Relaxed structures from a DFT study of SiH(NMe2)3 adsorbed on amorphous HfO2 with 6.7 OH per nm²

They can include metastable forms and reference structures, such as a clean host or a free molecule. Learned potentials proposed many of the starting structures, and made any amorphous part.

A slab (C6H33Hf28N3O63Si), relaxed in r2SCAN+rVV10 with the first 49 atoms held:
134
Lattice="11.0452 0 0 -0.3012 10.8186 0 0 0 34" pbc="T T F"
H 3.936 6.808 5
O 4.146 7.473 5.655
H 0.503 1.544 6.021
H 2.618 3.776 6.006
O 1.034 0.885 6.479
O 1.971 3.436 6.627
H 6.892 8.544 6.691
O 1.544 9.102 6.869
O 9.528 8.735 7.066
Hf 3.057 7.979 7.209
H 4.377 10.627 7.22
O 2.018 6.307 7.3
O 4.565 9.685 7.311
O 6.901 8.257 7.61
Hf -0.088 9.996 7.559
O 10.165 4.413 7.75
Hf 2.333 1.742 7.914
O 4.261 1.958 7.916
Hf 1.026 4.792 7.981
H 6.879 6.044 7.958
O 9.872 0.572 8.287
O 6.962 5.309 8.578
O 7.571 2.533 8.751
Hf 8.725 8.243 8.782
O 1.72 0.124 8.932
Hf 5.617 9.168 9.042
O 1.548 3.061 9.13
Hf 8.717 4.309 9.109
O 3.958 7.954 9.117
Hf 5.618 2.347 9.356
O 9.403 6.454 9.389
O 10.53 9.066 9.431
O 5.564 0.263 9.567
Hf 8.797 1.012 9.78
O 7.66 9.826 9.836
O 0.983 5.385 9.872
O 5.046 4.194 9.951
O 6.887 7.56 9.973
O 9.74 2.813 10.215
Hf 6.206 5.764 10.69
O 1.466 8.172 10.661
Hf 0.733 10.249 10.7
Hf -0.152 6.857 10.828
Hf 0.517 3.438 10.92
O 7.726 4.499 10.956
O 4.279 2.079 11.061
O 6.846 1.814 11.203
Hf 3.387 7.977 11.179
O 5.192 9.052 11.168
O 9.962 0.162 11.256
O 0.982 1.479 11.341
O 4.174 6.112 11.331
O 2.794 10.173 11.543
Hf 5.16 0.3 11.637
O 10.299 5.038 11.596
Hf 4.026 4 11.772
O 9.406 8.09 11.797
Hf 7.382 8.703 11.75
O 2.085 3.879 12.16
O 6.735 6.888 12.467
O 6.692 10.462 12.505
Hf 7.485 3.123 12.605
O 5.777 4.243 12.606
O 0.451 9.902 12.727
O 0.396 6.867 12.921
Hf 10.785 1.06 12.983
O -0.074 3.155 13.232
O 3.02 8.114 13.244
O 8.86 1.723 13.254
O 4.409 0.176 13.515
Hf 10.234 5.153 13.581
O 8.288 4.703 13.792
Hf 10.162 8.59 13.754
O 7.94 8.758 13.849
Hf 2.248 10.091 13.754
H 5.802 4.878 13.901
O 3.206 5.201 14.011
O 1.561 1.225 14.074
O 6.571 1.872 14.11
Hf 7.915 0.137 14.172
Hf 1.862 3.328 14.156
O 3.89 2.855 14.262
Hf 7.428 6.7 14.374
Hf 1.939 6.802 14.377
O 9.634 10.511 14.385
O 9.468 6.833 14.631
O 0.752 5.044 14.832
O 5.887 5.321 14.824
O 0.992 8.619 14.865
Hf 4.921 1.339 15.085
O 6.137 10.611 15.623
O 3.101 10.695 15.71
Hf 4.213 4.667 15.789
H 6.023 9.673 15.866
H 8.222 3.697 16.002
O 6.647 7.617 15.982
H 8.545 1.335 16.171
H 10.854 1.401 16.171
O 2.389 3.575 16.244
O 2.988 6.468 16.157
H 2.488 10.756 16.447
O 5.149 2.842 16.569
H 1.723 4.148 16.642
H 6.073 7.088 16.558
C 8.256 4.014 17.045
H 3.185 6.913 16.984
H 0.543 0.116 17.112
H 5.981 2.899 17.096
H 7.647 4.921 17.134
C 0.148 1.143 17.173
H 9.292 4.277 17.309
H 0.969 1.817 17.441
O 4.914 5.532 17.491
Si 8.469 1.402 17.671
N 7.709 2.963 17.914
H 7.197 9.028 18.009
N 10.103 1.232 18.125
H 5.473 5.026 18.083
H 5.242 10.519 18.153
H 8.792 9.662 18.429
N 7.546 0.264 18.535
H 5.764 1.378 18.668
C 7.731 9.716 18.676
C 6.126 0.361 18.81
C 7.656 3.421 19.303
H 7.002 4.295 19.393
C 10.518 0.985 19.491
H 11 0.002 19.589
H 8.647 3.721 19.674
H 7.601 9.369 19.708
H 5.919 0.064 19.846
H 0.192 1.741 19.83
H 7.269 2.636 19.952
H 9.657 1.002 20.162

A slab (C6H33Hf28N3O63Si), relaxed in r2SCAN+rVV10 with the first 49 atoms held:
134
Lattice="11.0452 0 0 -0.3012 10.8186 0 0 0 34" pbc="T T F"
H 3.936 6.808 5
O 4.146 7.473 5.655
H 0.503 1.544 6.021
H 2.618 3.776 6.006
O 1.034 0.885 6.479
O 1.971 3.436 6.627
H 6.892 8.544 6.691
O 1.544 9.102 6.869
O 9.528 8.735 7.066
Hf 3.057 7.979 7.209
H 4.377 10.627 7.22
O 2.018 6.307 7.3
O 4.565 9.685 7.311
O 6.901 8.257 7.61
Hf -0.088 9.996 7.559
O 10.165 4.413 7.75
Hf 2.333 1.742 7.914
O 4.261 1.958 7.916
Hf 1.026 4.792 7.981
H 6.879 6.044 7.958
O 9.872 0.572 8.287
O 6.962 5.309 8.578
O 7.571 2.533 8.751
Hf 8.725 8.243 8.782
O 1.72 0.124 8.932
Hf 5.617 9.168 9.042
O 1.548 3.061 9.13
Hf 8.717 4.309 9.109
O 3.958 7.954 9.117
Hf 5.618 2.347 9.356
O 9.403 6.454 9.389
O 10.53 9.066 9.431
O 5.564 0.263 9.567
Hf 8.797 1.012 9.78
O 7.66 9.826 9.836
O 0.983 5.385 9.872
O 5.046 4.194 9.951
O 6.887 7.56 9.973
O 9.74 2.813 10.215
Hf 6.206 5.764 10.69
O 1.466 8.172 10.661
Hf 0.733 10.249 10.7
Hf -0.152 6.857 10.828
Hf 0.517 3.438 10.92
O 7.726 4.499 10.956
O 4.279 2.079 11.061
O 6.846 1.814 11.203
Hf 3.387 7.977 11.179
O 5.192 9.052 11.168
O 9.941 0.168 11.266
O 0.972 1.476 11.33
O 4.177 6.112 11.334
O 2.78 10.16 11.534
Hf 5.194 0.304 11.637
O 10.292 5.04 11.587
Hf 4.032 3.991 11.785
O 9.397 8.09 11.8
Hf 7.375 8.723 11.768
O 2.084 3.895 12.156
O 6.732 6.901 12.477
Hf 7.484 3.123 12.605
O 5.79 4.259 12.605
O 6.693 10.471 12.559
O 0.431 9.891 12.719
O 0.388 6.865 12.919
Hf 10.767 1.059 12.977
O -0.081 3.153 13.203
O 3.01 8.106 13.245
O 8.849 1.732 13.294
O 4.378 0.164 13.486
Hf 10.229 5.151 13.569
Hf 10.141 8.589 13.748
Hf 2.227 10.074 13.729
O 8.285 4.702 13.785
H 5.826 4.84 13.919
O 7.95 8.76 13.874
O 1.577 1.221 14.024
O 3.206 5.231 14.007
O 6.537 1.882 14.111
Hf 1.85 3.303 14.134
O 3.899 2.879 14.182
Hf 7.927 0.164 14.267
Hf 7.424 6.688 14.373
Hf 1.918 6.802 14.372
O 9.649 10.515 14.38
O 9.462 6.821 14.627
O 0.744 5.029 14.821
O 5.908 5.269 14.852
O 0.982 8.613 14.864
Hf 4.873 1.317 15.028
H 9.031 3.135 15.629
O 6.021 10.559 15.561
O 3.058 10.687 15.685
Hf 4.178 4.682 15.759
H 5.891 9.618 15.775
H -0.039 1.817 15.941
O 6.622 7.614 15.967
H 7.342 2.962 16.073
O 2.383 3.548 16.21
O 2.939 6.44 16.181
C 8.359 2.77 16.405
H 2.421 10.769 16.399
H 6.04 7.095 16.542
N 8.572 1.313 16.615
O 4.978 2.775 16.587
H 1.706 4.113 16.599
H 10.126 8.469 16.578
H 8.632 9.42 16.642
H 3.158 6.895 16.998
Si 10.294 1.156 17.061
C 9.549 9.184 17.178
H 8.537 3.332 17.332
H -0.094 3.869 17.312
H 1.139 9.359 17.363
H 4.899 2.737 17.541
O 4.895 5.492 17.486
N 10.338 10.361 17.473
H 6.694 1.156 17.57
C 7.735 0.911 17.768
H 5.675 5.115 17.9
H 7.496 10.658 17.944
C 0.582 10.016 18.045
H 9.259 8.664 18.102
H 1.468 0.099 18.245
C -0.032 3.522 18.346
N 10.708 2.11 18.432
H 8.047 1.445 18.676
H 0.972 3.743 18.735
H 10.297 4.12 18.927
H 0.464 9.485 19
H 10.358 0.589 19.827
C 10.638 1.641 19.8
H 0.56 1.753 20.309
H 9.896 2.208 20.381

A slab (C6H33Hf28N3O63Si), relaxed in r2SCAN+rVV10 with the first 49 atoms held:
134
Lattice="11.0452 0 0 -0.3012 10.8186 0 0 0 34" pbc="T T F"
H 3.936 6.808 5
O 4.146 7.473 5.655
H 0.503 1.544 6.021
H 2.618 3.776 6.006
O 1.034 0.885 6.479
O 1.971 3.436 6.627
H 6.892 8.544 6.691
O 1.544 9.102 6.869
O 9.528 8.735 7.066
Hf 3.057 7.979 7.209
H 4.377 10.627 7.22
O 2.018 6.307 7.3
O 4.565 9.685 7.311
O 6.901 8.257 7.61
Hf -0.088 9.996 7.559
O 10.165 4.413 7.75
Hf 2.333 1.742 7.914
O 4.261 1.958 7.916
Hf 1.026 4.792 7.981
H 6.879 6.044 7.958
O 9.872 0.572 8.287
O 6.962 5.309 8.578
O 7.571 2.533 8.751
Hf 8.725 8.243 8.782
O 1.72 0.124 8.932
Hf 5.617 9.168 9.042
O 1.548 3.061 9.13
Hf 8.717 4.309 9.109
O 3.958 7.954 9.117
Hf 5.618 2.347 9.356
O 9.403 6.454 9.389
O 10.53 9.066 9.431
O 5.564 0.263 9.567
Hf 8.797 1.012 9.78
O 7.66 9.826 9.836
O 0.983 5.385 9.872
O 5.046 4.194 9.951
O 6.887 7.56 9.973
O 9.74 2.813 10.215
Hf 6.206 5.764 10.69
O 1.466 8.172 10.661
Hf 0.733 10.249 10.7
Hf -0.152 6.857 10.828
Hf 0.517 3.438 10.92
O 7.726 4.499 10.956
O 4.279 2.079 11.061
O 6.846 1.814 11.203
Hf 3.387 7.977 11.179
O 5.192 9.052 11.168
O 9.963 0.161 11.257
O 0.983 1.479 11.339
O 4.173 6.112 11.33
O 2.795 10.173 11.546
Hf 5.159 0.301 11.637
O 10.297 5.037 11.596
Hf 7.384 8.701 11.746
Hf 4.024 4.003 11.766
O 9.408 8.091 11.789
O 2.087 3.871 12.163
O 6.734 6.887 12.468
O 6.694 10.461 12.494
Hf 7.479 3.126 12.61
O 5.769 4.244 12.611
O 0.453 9.904 12.727
O 0.397 6.864 12.918
Hf 10.788 1.065 12.983
O 8.86 1.727 13.241
O -0.072 3.154 13.232
O 3.019 8.107 13.244
O 4.419 0.157 13.523
Hf 10.227 5.147 13.581
Hf 10.161 8.596 13.746
O 8.28 4.702 13.801
O 7.946 8.764 13.835
Hf 2.249 10.084 13.758
H 5.786 4.878 13.917
O 3.2 5.187 14.024
O 1.561 1.222 14.078
O 6.561 1.861 14.09
Hf 7.916 0.141 14.15
Hf 1.86 3.327 14.166
O 3.891 2.846 14.301
Hf 7.419 6.698 14.372
Hf 1.936 6.796 14.377
O 9.633 10.521 14.388
O 9.466 6.843 14.608
O 0.746 5.046 14.831
O 5.872 5.321 14.838
O 0.991 8.616 14.864
Hf 4.928 1.325 15.09
O 6.195 10.63 15.651
O 3.106 10.683 15.712
Hf 4.201 4.649 15.811
O 6.626 7.662 15.946
H 6.098 9.684 15.886
H 8.521 1.86 16.223
O 2.968 6.448 16.17
H 10.827 0.843 16.341
O 2.369 3.56 16.257
H 6.057 7.149 16.54
H 2.495 10.745 16.451
O 5.136 2.81 16.593
H 8.884 5.824 16.597
H 1.701 4.122 16.668
H 7.509 4.696 16.682
H 3.177 6.905 16.988
H 5.891 2.789 17.219
C 8.372 5.088 17.228
C 0.052 0.815 17.397
H -0.021 5.181 17.412
H 0.992 1.376 17.523
O 4.9 5.515 17.506
Si 8.812 2.374 17.599
N 9.283 4.019 17.584
H -0.061 10.583 17.652
H 7.042 0.261 17.883
C 10.539 4.5 18.124
H 5.538 5.075 18.071
H 8.001 5.642 18.105
N 10.03 1.355 18.219
H 0.164 3.663 18.325
N 7.317 2.259 18.489
C 6.777 0.918 18.71
H 5.683 0.952 18.78
H 10.395 5.053 19.064
H 7.523 4.097 19.494
H 7.161 0.481 19.641
C 10.287 1.26 19.64
C 7.013 3.141 19.607
H 5.932 3.322 19.67
H 10.411 0.213 19.944
H 0.155 1.8 19.935
H 9.455 1.679 20.21
H 7.32 2.705 20.568

A slab (C6H33Hf28N3O63Si), relaxed in r2SCAN+rVV10 with the first 49 atoms held:
134
Lattice="11.0452 0 0 -0.3012 10.8186 0 0 0 34" pbc="T T F"
H 3.936 6.808 5
O 4.146 7.473 5.655
H 0.503 1.544 6.021
H 2.618 3.776 6.006
O 1.034 0.885 6.479
O 1.971 3.436 6.627
H 6.892 8.544 6.691
O 1.544 9.102 6.869
O 9.528 8.735 7.066
Hf 3.057 7.979 7.209
H 4.377 10.627 7.22
O 2.018 6.307 7.3
O 4.565 9.685 7.311
O 6.901 8.257 7.61
Hf -0.088 9.996 7.559
O 10.165 4.413 7.75
Hf 2.333 1.742 7.914
O 4.261 1.958 7.916
Hf 1.026 4.792 7.981
H 6.879 6.044 7.958
O 9.872 0.572 8.287
O 6.962 5.309 8.578
O 7.571 2.533 8.751
Hf 8.725 8.243 8.782
O 1.72 0.124 8.932
Hf 5.617 9.168 9.042
O 1.548 3.061 9.13
Hf 8.717 4.309 9.109
O 3.958 7.954 9.117
Hf 5.618 2.347 9.356
O 9.403 6.454 9.389
O 10.53 9.066 9.431
O 5.564 0.263 9.567
Hf 8.797 1.012 9.78
O 7.66 9.826 9.836
O 0.983 5.385 9.872
O 5.046 4.194 9.951
O 6.887 7.56 9.973
O 9.74 2.813 10.215
Hf 6.206 5.764 10.69
O 1.466 8.172 10.661
Hf 0.733 10.249 10.7
Hf -0.152 6.857 10.828
Hf 0.517 3.438 10.92
O 7.726 4.499 10.956
O 4.279 2.079 11.061
O 6.846 1.814 11.203
Hf 3.387 7.977 11.179
O 5.192 9.052 11.168
O 9.951 0.169 11.258
O 0.982 1.473 11.332
O 4.179 6.112 11.334
O 2.796 10.156 11.536
Hf 5.185 0.302 11.634
O 10.29 5.042 11.585
Hf 4.028 3.995 11.771
O 9.39 8.09 11.791
Hf 7.368 8.724 11.771
O 2.089 3.882 12.156
O 6.726 6.896 12.475
Hf 7.48 3.12 12.618
O 5.776 4.234 12.616
O 6.68 10.473 12.571
O 0.445 9.888 12.713
O 0.379 6.868 12.916
Hf 10.773 1.06 12.974
O -0.078 3.155 13.183
O 3.008 8.107 13.245
O 8.848 1.726 13.289
O 4.357 0.254 13.478
Hf 10.215 5.142 13.569
Hf 10.144 8.575 13.734
Hf 2.24 10.079 13.72
O 8.272 4.697 13.785
H 5.793 4.847 13.929
O 7.941 8.749 13.871
O 1.578 1.217 14.046
O 3.188 5.223 14.01
Hf 1.847 3.31 14.142
O 6.579 1.905 14.207
Hf 7.934 0.155 14.272
O 3.891 2.884 14.265
O 9.648 10.497 14.333
Hf 7.41 6.688 14.374
Hf 1.907 6.806 14.374
O 9.451 6.819 14.63
O 0.733 5.04 14.809
O 5.872 5.287 14.853
O 0.967 8.614 14.866
Hf 4.896 1.312 15.071
H 10.779 1.955 15.63
O 6.024 10.532 15.552
H 5.891 9.585 15.743
O 3.133 10.578 15.663
Hf 4.15 4.672 15.774
O 6.602 7.628 15.961
H 7.567 3.519 16.151
O 2.315 3.593 16.235
O 2.921 6.447 16.178
H 8.144 5.14 16.532
H 6.018 7.107 16.534
H 2.639 10.389 16.463
O 4.922 2.765 16.642
H 1.629 4.19 16.559
H 9.959 10.186 16.6
H 1.458 0.928 16.716
N 8.721 0.844 16.766
H 8.321 9.537 16.833
Si 10.019 2.072 16.892
C 8.063 4.115 16.914
H 3.139 6.885 17.004
C 9.013 10.339 17.117
N 9.379 3.617 17.243
H 10.344 5.495 17.229
H 7.017 1.919 17.437
O 4.855 5.503 17.497
H 4.804 2.722 17.593
C 7.632 1.078 17.74
H 7.001 0.191 17.786
C 1.326 0.974 17.798
H 7.421 4.163 17.808
C 10.192 4.636 17.894
H 5.616 5.127 17.945
N 0.122 1.711 18.105
H 2.208 1.478 18.217
H 0.12 4.232 18.175
H 9.184 10.269 18.198
H 0.989 10.767 18.199
H 8.029 1.269 18.747
H 9.702 4.997 18.809
C 10.924 1.869 19.521
H 10.022 2.459 19.691
H 10.799 0.9 20.028
H 0.717 2.388 20.007
